Relaxed structures: MgBrAt

In MgBrAt, one Mg atom in 12 was replaced by Na or Al. All runs used one cell of 36 atoms, in which the atoms and the lattice relaxed.

MgBrAt (C2/m), relaxed in r2SCAN+D3(BJ):
{"group": "C2/m", "cell": {"a": 14.686, "b": 4.096, "c": 6.952, "beta": 112.06}, "sites": [["At", "4i", 0.1162, 0, 0.8129], ["Br", "4i", 0.1458, 0.5, 0.3316], ["Mg", "4i", 0.2495, 0.5, 0.7398]]}

MgBrAt (C2/m), relaxed in HSE06+D3(BJ):
{"group": "C2/m", "cell": {"a": 14.31, "b": 4.037, "c": 6.839, "beta": 112.55}, "sites": [["At", "4i", 0.1127, 0, 0.8088], ["Br", "4i", 0.1427, 0.5, 0.3276], ["Mg", "4i", 0.2495, 0.5, 0.7407]]}

Na substituting for Mg in MgBrAt (C2/m), 1 in 12, spin-polarized, relaxed in r2SCAN+D3(BJ):
36
Lattice="4.7753 -6.0378 6.3755 -4.7753 -6.0378 -6.3755 10.2211 -6.0378 -6.6717" pbc="T T T"
Br 1.438 -10.073 -8.631
Mg 7.226 -14.068 -8.329
Mg 7.226 -10.083 -8.329
Mg -0.292 -8.028 -8.159
At 4.987 -12.076 -7.808
At 5.024 -8.037 -7.783
At 7.919 -14.095 -5.368
At 7.919 -10.056 -5.368
At 7.948 -6.038 -5.37
At 0.504 -8.122 -5.282
Mg 5.749 -12.076 -4.902
Mg 5.75 -8.047 -4.888
Na -1.87 -6.038 -4.77
Br 11.533 -12.076 -4.565
Br 11.404 -15.932 -4.514
Br 11.404 -8.219 -4.514
Br 4.031 -10.056 -4.444
Br 4.006 -6.038 -4.435
Br 6.241 -12.076 -2.256
Br 6.213 -8.04 -2.256
Br -1.256 -10.072 -2.07
Br -1.256 -2.004 -2.07
Br -1.306 -6.038 -1.962
Mg 12.01 -12.076 -1.924
Mg 4.483 -10.086 -1.784
Mg 4.474 -6.038 -1.801
At 2.299 -12.076 -1.467
At 9.799 -10.077 -1.408
At 2.292 -8.05 -1.289
At 2.292 -4.026 -1.289
At 5.279 -9.991 1.093
At 5.208 -6.038 1.113
Mg 10.525 -10.066 1.487
Mg 2.985 -8.091 1.66
Mg 2.985 -3.985 1.66
Br 8.806 -8.058 1.932

Na substituting for Mg in MgBrAt (C2/m), 1 in 12, spin-polarized, relaxed in rVV10:
36
Lattice="4.6824 -6.1089 6.3357 -4.6824 -6.1089 -6.3357 10.263 -6.1089 -6.8103" pbc="T T T"
Br 1.558 -10.191 -8.641
Mg 7.302 -14.233 -8.439
Mg 7.302 -10.202 -8.439
Mg -0.189 -8.119 -8.174
At 5.03 -12.218 -7.928
At 5.058 -8.132 -7.899
At 7.987 -14.261 -5.441
At 7.987 -10.175 -5.441
At 8.024 -6.109 -5.449
At 0.598 -8.214 -5.266
Mg 5.788 -12.218 -4.984
Mg 5.787 -8.142 -4.972
Br 11.393 -16.128 -4.697
Br 11.514 -12.218 -4.747
Br 11.393 -8.308 -4.697
Na -1.801 -6.109 -4.748
Br 4.045 -10.178 -4.531
Br 4.015 -6.109 -4.525
Br 6.275 -12.218 -2.302
Br 6.241 -8.136 -2.305
Mg 11.986 -12.218 -2.072
Br -1.197 -10.193 -2.028
Br -1.197 -2.025 -2.028
Br -1.249 -6.109 -1.913
Mg 4.481 -6.109 -1.863
Mg 4.493 -10.208 -1.839
At 9.74 -10.195 -1.563
At 2.271 -12.218 -1.516
At 2.257 -8.147 -1.357
At 2.258 -4.071 -1.357
At 5.28 -10.113 1.07
At 5.209 -6.109 1.078
Mg 10.47 -10.184 1.364
Mg 2.949 -8.189 1.63
Mg 2.949 -4.029 1.63
Br 8.727 -8.149 1.805

Al substituting for Mg in MgBrAt (C2/m), 1 in 12, spin-polarized, relaxed in r2SCAN+D3(BJ):
36
Lattice="4.766 -6.1581 6.4183 -4.766 -6.1581 -6.4183 9.9186 -6.1581 -6.5137" pbc="T T T"
Br 1.288 -10.255 -8.59
Mg 6.904 -14.385 -8.19
Mg 6.904 -10.247 -8.19
Mg -0.44 -8.212 -8.153
At 4.771 -12.316 -7.706
At 4.762 -8.201 -7.67
At 7.723 -14.365 -5.303
At 7.723 -10.267 -5.303
At 7.738 -6.158 -5.272
At 0.4 -8.229 -5.24
Mg 5.583 -12.316 -4.827
Mg 5.593 -8.208 -4.806
Al -1.621 -6.158 -4.801
Br 11.175 -16.323 -4.361
Br 11.184 -12.316 -4.366
Br 3.861 -10.259 -4.352
Br 11.175 -8.309 -4.361
Br 3.868 -6.158 -4.322
Br 6.047 -12.316 -2.188
Br 6.054 -8.22 -2.172
Br -1.276 -10.28 -2.114
Br -1.281 -6.158 -2.131
Br -1.276 -2.036 -2.114
Mg 11.68 -12.316 -1.734
Mg 4.326 -10.263 -1.734
Mg 4.334 -6.158 -1.702
At 2.196 -12.316 -1.263
At 9.528 -10.274 -1.252
At 2.194 -8.211 -1.218
At 2.194 -4.105 -1.218
At 5.166 -10.245 1.178
At 5.137 -6.158 1.181
Mg 10.359 -10.266 1.613
Mg 2.967 -8.192 1.684
Mg 2.967 -4.124 1.684
Br 8.627 -8.215 2.067

Al substituting for Mg in MgBrAt (C2/m), 1 in 12, spin-polarized, relaxed in rVV10:
36
Lattice="4.6667 -6.2343 6.3831 -4.6667 -6.2343 -6.3831 9.9547 -6.2343 -6.6584" pbc="T T T"
Br 1.414 -10.387 -8.61
Mg 6.974 -14.553 -8.302
Mg 6.974 -10.384 -8.302
Mg -0.336 -8.321 -8.176
At 4.803 -12.469 -7.818
At 4.801 -8.305 -7.791
At 7.788 -14.545 -5.378
At 7.788 -10.392 -5.378
At 7.808 -6.234 -5.361
At 0.511 -8.345 -5.241
Mg 5.621 -12.469 -4.905
Mg 5.63 -8.308 -4.891
Al -1.571 -6.234 -4.812
Br 11.166 -12.469 -4.551
Br 11.155 -16.54 -4.547
Br 11.155 -8.397 -4.547
Br 3.872 -10.387 -4.44
Br 3.875 -6.234 -4.422
Br 6.069 -12.469 -2.233
Br 6.081 -8.316 -2.227
Br -1.221 -10.402 -2.076
Br -1.229 -6.234 -2.061
Br -1.221 -2.067 -2.076
Mg 11.647 -12.469 -1.889
Mg 4.33 -10.382 -1.793
Mg 4.331 -6.234 -1.768
At 9.467 -10.398 -1.408
At 2.155 -12.469 -1.326
At 2.162 -8.313 -1.281
At 2.162 -4.156 -1.281
At 5.178 -10.358 1.142
At 5.133 -6.234 1.152
Mg 10.296 -10.395 1.492
Mg 2.938 -8.299 1.655
Mg 2.938 -4.17 1.655
Br 8.539 -8.316 1.943

Al substituting for Mg in MgBrAt (C2/m), 1 in 12, spin-polarized, relaxed in HSE06+D3(BJ):
36
Lattice="4.6102 -6.0658 6.2645 -4.6102 -6.0658 -6.2645 9.7039 -6.0658 -6.4391" pbc="T T T"
Br 1.337 -10.105 -8.405
Mg 6.772 -14.164 -8.052
Mg 6.772 -10.099 -8.052
Mg -0.384 -8.089 -7.971
At 4.65 -12.132 -7.595
At 4.644 -8.081 -7.576
At 7.598 -14.151 -5.212
At 7.598 -10.112 -5.212
At 7.609 -6.066 -5.194
At 0.459 -8.107 -5.117
Mg 5.472 -12.132 -4.759
Mg 5.479 -8.086 -4.748
Al -1.595 -6.066 -4.696
Br 10.895 -16.117 -4.369
Br 10.9 -12.132 -4.372
Br 10.895 -8.146 -4.369
Br 3.756 -10.107 -4.305
Br 3.76 -6.066 -4.287
Br 5.943 -12.132 -2.147
Br 5.947 -8.092 -2.14
Br -1.204 -10.119 -2.046
Br -1.207 -6.066 -2.048
Br -1.204 -2.013 -2.046
Mg 11.389 -12.132 -1.766
Mg 4.226 -10.109 -1.707
Mg 4.231 -6.066 -1.688
At 2.1 -12.132 -1.267
At 9.255 -10.116 -1.311
At 2.104 -8.089 -1.231
At 2.104 -4.043 -1.231
At 5.069 -10.09 1.148
At 5.046 -6.066 1.152
Mg 10.089 -10.112 1.517
Mg 2.901 -8.076 1.619
Mg 2.901 -4.055 1.619
Br 8.366 -8.09 1.96
